Relaxed crystal structures

CsLi2As (Pmmn), relaxed in r2SCAN+rVV10:
{"group": "Pmmn", "origin": 2, "cell": {"a": 4.467, "b": 7.013, "c": 6.735}, "sites": [["Cs", "2a", 0.25, 0.25, 0.0925], ["Li", "4e", 0.25, 0.0643, 0.5772], ["As", "2b", 0.25, 0.75, 0.3725]]}

CsNa2Sb (Fm-3m), relaxed in r2SCAN+rVV10:
{"group": "Fm-3m", "cell": {"a": 8.003}, "sites": [["Cs", "4b", 0.5, 0.5, 0.5], ["Na", "8c", 0.25, 0.25, 0.25], ["Sb", "4a", 0, 0, 0]]}

CsGaTe2 (I-4m2), relaxed in r2SCAN+rVV10:
{"group": "I-4m2", "cell": {"a": 4.265, "c": 15.788}, "sites": [["Cs", "2a", 0, 0, 0], ["Ga", "2c", 0, 0.5, 0.25], ["Te", "4e", 0, 0, 0.3497]]}

CsAlTe2 (I-4m2), relaxed in r2SCAN+rVV10:
{"group": "I-4m2", "cell": {"a": 4.257, "c": 15.895}, "sites": [["Cs", "2a", 0, 0, 0], ["Al", "2c", 0, 0.5, 0.25], ["Te", "4e", 0, 0, 0.3489]]}

CsNa2Sb (Pmmn), relaxed in r2SCAN+rVV10:
{"group": "Pmmn", "origin": 2, "cell": {"a": 5.37, "b": 7.629, "c": 7.424}, "sites": [["Cs", "2a", 0.25, 0.25, 0.0953], ["Na", "4e", 0.25, 0.0395, 0.6104], ["Sb", "2b", 0.25, 0.75, 0.3079]]}

CsSbSe2 (R-3m), relaxed in r2SCAN+rVV10:
{"group": "R-3m", "cell": {"a": 4.218, "c": 25.061}, "sites": [["Cs", "3a", 0, 0, 0], ["Sb", "3b", 0, 0, 0.5], ["Se", "6c", 0, 0, 0.2301]]}
